Relaxed structures: Fm-3m Al(111) on Cm B4C(010)

11 cells of Al(111) on 2 of B4C(010), with [1-21] along [001]; the film is strained by +4.9% and −2.2% in the plane and −0.7% along its normal. The learned potential PET-MAD placed the film on the substrate, for up to three pairs of terminations. DFT then relaxed up to 6 Å on each side of the interface, with the rest of the substrate held and the rest of the film rigid, and the same atoms of each slab alone.

The interface (Al66B144C36), relaxed in r2SCAN+rVV10:
246
Lattice="5.0413 0 0 1.6612 15.3328 0 0 0 43.2" pbc="T T F"
B 3.004 4.873 6.707
B 4.409 5.702 6.7
B 3.835 12.539 6.707
B 5.24 13.369 6.7
B 4.408 4.168 7.234
B 3.011 6.408 7.243
B 5.239 11.834 7.234
B 3.842 14.075 7.243
B 3.299 1.477 7.761
B 4.13 9.144 7.761
B 2.896 3.764 8.01
C 2.059 5.303 8.04
B 5.504 5.272 8.02
B 4.559 6.823 7.995
B 3.727 11.43 8.01
B 6.334 12.939 8.02
C 2.889 12.969 8.04
B 5.389 14.489 7.995
C 4.308 0.559 8.122
C 2.274 2.388 8.114
C 5.139 8.226 8.122
C 3.104 10.055 8.114
B 4.465 4.009 8.956
B 2.971 6.585 8.953
B 5.295 11.676 8.956
B 3.802 14.252 8.953
B 5.083 1.019 9.37
B 1.533 1.908 9.378
B 4.476 5.761 9.443
B 5.913 8.686 9.37
B 2.364 9.574 9.378
B 5.307 13.427 9.443
B 2.96 4.847 9.459
B 3.791 12.513 9.459
B 1.523 0.198 9.921
B 5.078 2.723 9.928
B 2.353 7.865 9.921
B 5.909 10.389 9.928
B 5.037 0.007 10.817
B 2.542 1.413 10.819
C 4.181 1.499 10.825
B 1.571 2.926 10.813
C 2.255 4.381 10.82
C 5.142 6.261 10.813
B 5.868 7.674 10.817
B 3.372 9.08 10.819
C 5.012 9.165 10.825
B 2.401 10.593 10.813
C 3.086 12.048 10.82
C 5.973 13.927 10.813
B 1.175 5.317 10.864
B 2.005 12.984 10.864
B 1.53 0.189 11.725
B 5.071 2.734 11.717
B 2.361 7.855 11.725
B 5.902 10.4 11.717
B 1.536 1.923 12.239
B 2.975 4.849 12.176
B 4.472 5.756 12.19
B 2.366 9.589 12.239
B 3.805 12.516 12.176
B 5.302 13.422 12.19
B 5.08 1.016 12.253
B 5.91 8.682 12.253
B 4.466 4.022 12.704
B 2.966 6.567 12.712
B 5.296 11.688 12.704
B 3.796 14.233 12.712
C 4.348 0.557 13.613
B 3.259 1.486 13.613
C 2.196 2.435 13.613
B 2.936 3.832 13.613
C 2.08 5.339 13.613
B 5.468 5.252 13.613
B 4.504 6.772 13.613
C 5.179 8.223 13.613
B 4.09 9.153 13.613
C 3.026 10.101 13.613
B 3.766 11.498 13.613
B 6.299 12.918 13.613
C 2.91 13.005 13.613
B 5.335 14.438 13.613
B 4.466 4.022 14.521
B 2.966 6.567 14.513
B 5.296 11.688 14.521
B 3.796 14.233 14.513
B 5.08 1.016 14.972
B 1.536 1.923 14.986
B 2.975 4.849 15.049
B 4.472 5.756 15.035
B 5.91 8.682 14.972
B 2.366 9.589 14.986
B 3.805 12.516 15.049
B 5.302 13.422 15.035
B 1.53 0.189 15.5
B 5.071 2.734 15.508
B 2.361 7.855 15.5
B 5.902 10.4 15.508
B 2.533 1.418 16.408
C 4.185 1.506 16.408
B 1.568 2.938 16.408
C 2.243 4.39 16.408
B 1.154 5.319 16.408
C 5.131 6.268 16.408
B 0.83 7.665 16.408
B 3.363 9.085 16.408
C 5.016 9.172 16.408
B 2.399 10.605 16.408
C 3.073 12.056 16.408
B 1.984 12.986 16.408
C 5.962 13.935 16.408
B 1.661 15.331 16.408
B 1.53 0.189 17.317
B 5.071 2.734 17.308
B 2.361 7.855 17.317
B 5.902 10.4 17.308
B 5.08 1.016 17.845
B 1.536 1.923 17.831
B 2.975 4.849 17.768
B 4.472 5.756 17.782
B 5.91 8.682 17.845
B 2.366 9.589 17.831
B 3.805 12.516 17.768
B 5.302 13.422 17.782
B 4.466 4.022 18.295
B 2.966 6.567 18.304
B 5.296 11.688 18.295
B 3.796 14.233 18.304
C 4.356 0.563 19.219
B 3.258 1.487 19.22
C 2.182 2.425 19.226
B 2.927 3.826 19.201
C 2.073 5.34 19.185
B 5.467 5.252 19.198
B 4.505 6.771 19.2
C 5.177 8.228 19.203
B 4.085 9.154 19.189
C 3.025 10.107 19.204
B 3.771 11.5 19.201
B 6.307 12.919 19.2
C 2.914 13.007 19.204
B 5.341 14.442 19.213
B 4.449 4.024 20.109
B 2.963 6.567 20.078
B 5.307 11.69 20.097
B 3.808 14.235 20.125
B 5.061 1.001 20.611
B 1.519 1.943 20.624
B 2.941 4.863 20.615
B 4.468 5.749 20.612
B 5.908 8.68 20.562
B 2.38 9.599 20.58
B 3.811 12.518 20.627
B 5.336 13.403 20.626
B 5.046 2.755 21.13
B 2.351 7.851 21.063
B 5.927 10.415 21.108
B 1.516 0.177 21.153
B 2.512 1.445 22.05
C 4.153 1.508 22.015
C 2.229 4.481 21.98
C 5.037 6.246 22.032
B 5.84 7.618 21.998
B 3.382 9.077 21.987
C 5.028 9.135 21.995
B 2.468 10.611 22.038
C 3.198 12.045 22.039
C 5.989 13.809 22.035
B 1.575 3.007 22.062
B 1.067 5.296 22.144
B 6.65 15.278 22.082
B 2.13 13.006 22.178
B 5.04 2.743 22.922
B 2.373 7.845 22.859
B 5.932 10.348 22.894
B 1.481 0.248 22.974
Al 3.355 5.915 23.101
Al 4.836 12.44 23.157
B 5.006 1.07 23.435
B 1.506 1.933 23.44
B 5.914 8.641 23.421
B 2.414 9.525 23.432
Al 4.417 3.92 24.723
Al 3.427 14.411 24.842
Al 5.88 10.741 25.136
Al 3.988 0.839 25.288
Al 5.549 7.635 25.318
Al 1.891 2.62 25.397
Al 1.978 5.29 25.351
Al 3.422 9.56 25.351
Al 5.911 13.439 25.4
Al 4.795 2.539 27.321
Al 4.563 5.356 27.343
Al 2.365 1.06 27.523
Al 1.75 9.434 27.471
Al 4.27 10.921 27.495
Al 1.741 12.18 27.54
Al 4.146 13.649 27.51
Al 1.632 15.011 27.53
Al 1.955 6.701 27.569
Al 4.299 8.1 27.551
Al 2.194 3.925 27.658
Al 0.662 1.112 29.833
Al 3.105 2.506 29.833
Al 0.506 3.9 29.833
Al 2.949 5.294 29.833
Al 5.391 6.688 29.833
Al 2.792 8.082 29.833
Al 5.235 9.476 29.833
Al 2.636 10.87 29.833
Al 5.079 12.264 29.833
Al 2.48 13.657 29.833
Al 4.923 15.051 29.833
Al 4.023 1.112 32.113
Al 1.425 2.506 32.113
Al 3.867 3.9 32.113
Al 1.268 5.294 32.113
Al 3.711 6.688 32.113
Al 1.112 8.082 32.113
Al 3.555 9.476 32.113
Al 5.997 10.87 32.113
Al 3.398 12.264 32.113
Al 5.841 13.657 32.113
Al 3.242 15.051 32.113
Al 2.362 1.151 34.386
Al 4.805 2.545 34.386
Al 2.206 3.939 34.386
Al 4.649 5.332 34.386
Al 2.05 6.726 34.386
Al 4.492 8.12 34.386
Al 1.894 9.514 34.386
Al 4.336 10.908 34.386
Al 1.737 12.302 34.386
Al 4.18 13.696 34.386
Al 6.622 15.09 34.386
Al 0.694 1.174 36.686
Al 3.137 2.568 36.686
Al 0.538 3.962 36.686
Al 2.98 5.356 36.686
Al 5.423 6.749 36.686
Al 2.824 8.143 36.686
Al 5.267 9.537 36.686
Al 2.668 10.931 36.686
Al 5.11 12.325 36.686
Al 2.512 13.719 36.686
Al 4.954 15.113 36.686

The strained slab of Fm-3m Al(111) alone (Al66), relaxed in r2SCAN+rVV10:
66
Lattice="5.0413 0 0 1.6612 15.3328 0 0 0 25.6" pbc="T T F"
Al 4.394 0.629 7.044
Al 1.795 2.023 7.044
Al 4.238 3.417 7.044
Al 1.639 4.811 7.043
Al 4.082 6.205 7.044
Al 1.482 7.598 7.043
Al 3.925 8.992 7.044
Al 1.326 10.386 7.044
Al 3.769 11.78 7.044
Al 6.211 13.174 7.044
Al 3.612 14.568 7.044
Al 2.734 0.662 9.373
Al 5.177 2.056 9.373
Al 2.578 3.45 9.373
Al 5.02 4.844 9.373
Al 2.422 6.238 9.373
Al 4.864 7.632 9.373
Al 2.265 9.026 9.373
Al 4.708 10.42 9.373
Al 2.109 11.814 9.373
Al 4.552 13.208 9.373
Al 1.953 14.601 9.373
Al 1.069 0.692 11.66
Al 3.511 2.086 11.66
Al 0.912 3.48 11.66
Al 3.355 4.874 11.66
Al 0.756 6.268 11.66
Al 3.199 7.662 11.66
Al 5.641 9.055 11.66
Al 3.042 10.449 11.66
Al 5.485 11.843 11.66
Al 2.886 13.237 11.66
Al 5.329 14.631 11.66
Al 4.43 0.692 13.94
Al 1.831 2.086 13.94
Al 4.273 3.48 13.94
Al 1.675 4.874 13.94
Al 4.117 6.268 13.94
Al 1.518 7.662 13.94
Al 3.961 9.055 13.94
Al 1.362 10.449 13.94
Al 3.804 11.843 13.94
Al 6.247 13.237 13.94
Al 3.648 14.631 13.94
Al 2.769 0.73 16.213
Al 5.211 2.124 16.213
Al 2.612 3.518 16.213
Al 5.055 4.912 16.213
Al 2.456 6.306 16.213
Al 4.899 7.7 16.213
Al 2.3 9.094 16.213
Al 4.742 10.488 16.213
Al 2.144 11.882 16.213
Al 4.586 13.275 16.213
Al 1.987 14.669 16.213
Al 1.1 0.753 18.513
Al 3.543 2.147 18.513
Al 0.944 3.541 18.513
Al 3.387 4.935 18.513
Al 0.788 6.329 18.513
Al 3.23 7.723 18.513
Al 5.673 9.117 18.513
Al 3.074 10.511 18.513
Al 5.517 11.905 18.513
Al 2.918 13.299 18.513
Al 5.36 14.693 18.513

The interface (Al66B144C36), relaxed in r2SCAN+rVV10:
246
Lattice="5.0413 0 0 1.6612 15.3328 0 0 0 43.2" pbc="T T F"
B 1.935 0.155 6.726
B 2.765 7.822 6.726
B 1.646 1.666 6.975
B 2.476 9.332 6.975
B 0.473 0.518 7.355
B 1.303 8.185 7.355
B 2.947 6.344 7.468
B 3.777 14.01 7.468
B 3.046 1.214 7.82
B 3.876 8.88 7.82
C 2.233 2.494 8.12
C 3.063 10.16 8.12
C 4.316 0.466 8.212
C 5.146 8.132 8.212
B 2.901 3.897 8.276
C 2.05 5.29 8.272
B 4.476 6.657 8.265
B 3.732 11.564 8.276
C 2.88 12.957 8.272
B 5.307 14.323 8.265
B 5.436 5.214 8.385
B 6.266 12.881 8.385
B 4.431 4.025 9.149
B 5.262 11.692 9.149
B 2.965 6.535 9.221
B 3.796 14.202 9.221
B 5.054 1.012 9.569
B 1.563 1.953 9.559
B 5.885 8.679 9.569
B 2.394 9.62 9.559
B 2.963 4.85 9.728
B 4.431 5.741 9.736
B 3.793 12.517 9.728
B 5.262 13.407 9.736
B 1.533 0.205 10.107
B 5.057 2.73 10.091
B 2.364 7.871 10.107
B 5.887 10.397 10.091
B 5.035 0.014 11.016
B 2.544 1.423 10.996
C 4.181 1.492 10.996
B 1.569 2.927 11.012
C 5.149 6.282 11.045
B 5.866 7.68 11.016
B 3.374 9.089 10.996
C 5.012 9.159 10.996
B 2.4 10.593 11.012
C 5.98 13.948 11.045
C 2.232 4.367 11.055
B 1.157 5.31 11.056
C 3.063 12.034 11.055
B 1.988 12.977 11.056
B 1.53 0.189 11.923
B 5.071 2.734 11.915
B 2.361 7.855 11.923
B 5.902 10.4 11.915
B 1.536 1.923 12.437
B 2.975 4.849 12.374
B 4.472 5.756 12.388
B 2.366 9.589 12.437
B 3.805 12.516 12.374
B 5.302 13.422 12.388
B 5.08 1.016 12.451
B 5.91 8.682 12.451
B 4.466 4.022 12.902
B 2.966 6.567 12.91
B 5.296 11.688 12.902
B 3.796 14.233 12.91
C 4.348 0.557 13.81
B 3.259 1.486 13.81
C 2.196 2.435 13.81
B 2.936 3.832 13.81
C 2.08 5.339 13.81
B 5.468 5.252 13.81
B 4.504 6.772 13.81
C 5.179 8.223 13.81
B 4.09 9.153 13.81
C 3.026 10.101 13.81
B 3.766 11.498 13.81
B 6.299 12.918 13.81
C 2.91 13.005 13.81
B 5.335 14.438 13.81
B 4.466 4.022 14.719
B 2.966 6.567 14.71
B 5.296 11.688 14.719
B 3.796 14.233 14.71
B 5.08 1.016 15.17
B 1.536 1.923 15.183
B 2.975 4.849 15.247
B 4.472 5.756 15.233
B 5.91 8.682 15.17
B 2.366 9.589 15.183
B 3.805 12.516 15.247
B 5.302 13.422 15.233
B 1.53 0.189 15.697
B 5.071 2.734 15.706
B 2.361 7.855 15.697
B 5.902 10.4 15.706
B 2.533 1.418 16.606
C 4.185 1.506 16.606
B 1.568 2.938 16.606
C 2.243 4.39 16.606
B 1.154 5.319 16.606
C 5.131 6.268 16.606
B 0.83 7.665 16.606
B 3.363 9.085 16.606
C 5.016 9.172 16.606
B 2.399 10.605 16.606
C 3.073 12.056 16.606
B 1.984 12.986 16.606
C 5.962 13.935 16.606
B 1.661 15.331 16.606
B 1.53 0.189 17.515
B 5.071 2.734 17.506
B 2.361 7.855 17.515
B 5.902 10.4 17.506
B 5.08 1.016 18.042
B 1.536 1.923 18.029
B 2.975 4.849 17.965
B 4.472 5.756 17.979
B 5.91 8.682 18.042
B 2.366 9.589 18.029
B 3.805 12.516 17.965
B 5.302 13.422 17.979
B 4.466 4.022 18.493
B 2.966 6.567 18.502
B 5.296 11.688 18.493
B 3.796 14.233 18.502
C 3.066 10.109 19.347
C 4.337 0.532 19.355
B 3.254 1.47 19.391
C 2.212 2.444 19.361
B 2.935 3.838 19.4
C 2.076 5.336 19.411
B 5.467 5.256 19.419
B 4.5 6.759 19.415
C 5.188 8.193 19.371
B 4.106 9.139 19.418
B 3.773 11.513 19.419
B 6.302 12.924 19.425
C 2.909 12.999 19.435
B 5.327 14.423 19.419
B 4.462 4.034 20.316
B 2.958 6.545 20.341
B 5.315 11.704 20.316
B 3.784 14.208 20.352
B 5.09 1 20.663
B 1.518 1.912 20.685
B 5.96 8.654 20.672
B 2.408 9.562 20.685
B 2.943 4.828 20.857
B 4.463 5.759 20.869
B 3.792 12.491 20.917
B 5.311 13.425 20.885
B 5.067 2.701 21.194
B 5.964 10.365 21.162
B 1.503 0.198 21.296
B 2.371 7.845 21.33
B 2.599 1.466 21.935
C 4.147 1.514 21.939
B 3.494 9.103 21.922
C 5.036 9.207 21.935
B 4.975 0.086 22.154
B 1.528 2.84 22.174
C 2.134 4.34 22.183
B 5.83 7.763 22.197
B 2.445 10.486 22.183
B 1.074 5.313 22.335
C 5.08 6.329 22.315
C 3.054 11.991 22.297
C 5.979 13.98 22.296
B 1.825 12.818 22.546
B 4.983 2.517 22.942
B 5.915 10.192 22.896
B 2.913 4.689 23.542
B 4.342 5.652 23.62
Al 2.43 8.543 23.643
B 5.411 13.259 23.64
Al 1.585 0.923 23.677
B 3.91 12.228 23.706
B 5.495 11.527 23.801
B 4.314 3.783 23.923
Al 5.096 7.666 25.042
Al 2.723 6.306 25.125
Al 4.362 10.375 25.149
Al 3.941 14.036 25.079
Al 2.083 12.002 25.177
Al 6.47 14.827 25.182
Al 5.09 2.272 25.325
Al 2.6 3.277 25.266
Al 5.458 4.946 25.377
Al 5.602 9.146 27.398
Al 0.976 0.755 27.501
Al 3.373 4.96 27.503
Al 0.793 6.414 27.539
Al 3.198 7.768 27.46
Al 2.943 10.528 27.454
Al 5.363 11.91 27.457
Al 2.711 13.342 27.478
Al 5.158 14.712 27.539
Al 3.461 2.131 27.559
Al 0.94 3.541 27.608
Al 4.388 0.801 29.813
Al 1.789 2.195 29.813
Al 4.232 3.589 29.813
Al 1.633 4.983 29.813
Al 4.075 6.377 29.813
Al 1.477 7.771 29.813
Al 3.919 9.165 29.813
Al 1.32 10.558 29.813
Al 3.763 11.952 29.813
Al 6.205 13.346 29.813
Al 3.607 14.74 29.813
Al 2.708 0.801 32.093
Al 5.15 2.195 32.093
Al 2.551 3.589 32.093
Al 4.994 4.983 32.093
Al 2.395 6.377 32.093
Al 4.838 7.771 32.093
Al 2.239 9.165 32.093
Al 4.681 10.558 32.093
Al 2.083 11.952 32.093
Al 4.525 13.346 32.093
Al 1.926 14.74 32.093
Al 1.047 0.84 34.366
Al 3.489 2.233 34.366
Al 0.89 3.627 34.366
Al 3.333 5.021 34.366
Al 0.734 6.415 34.366
Al 3.177 7.809 34.366
Al 5.619 9.203 34.366
Al 3.02 10.597 34.366
Al 5.463 11.991 34.366
Al 2.864 13.384 34.366
Al 5.307 14.778 34.366
Al 4.42 0.863 36.666
Al 1.821 2.256 36.666
Al 4.263 3.65 36.666
Al 1.665 5.044 36.666
Al 4.107 6.438 36.666
Al 1.508 7.832 36.666
Al 3.951 9.226 36.666
Al 1.352 10.62 36.666
Al 3.795 12.014 36.666
Al 6.237 13.408 36.666
Al 3.638 14.802 36.666
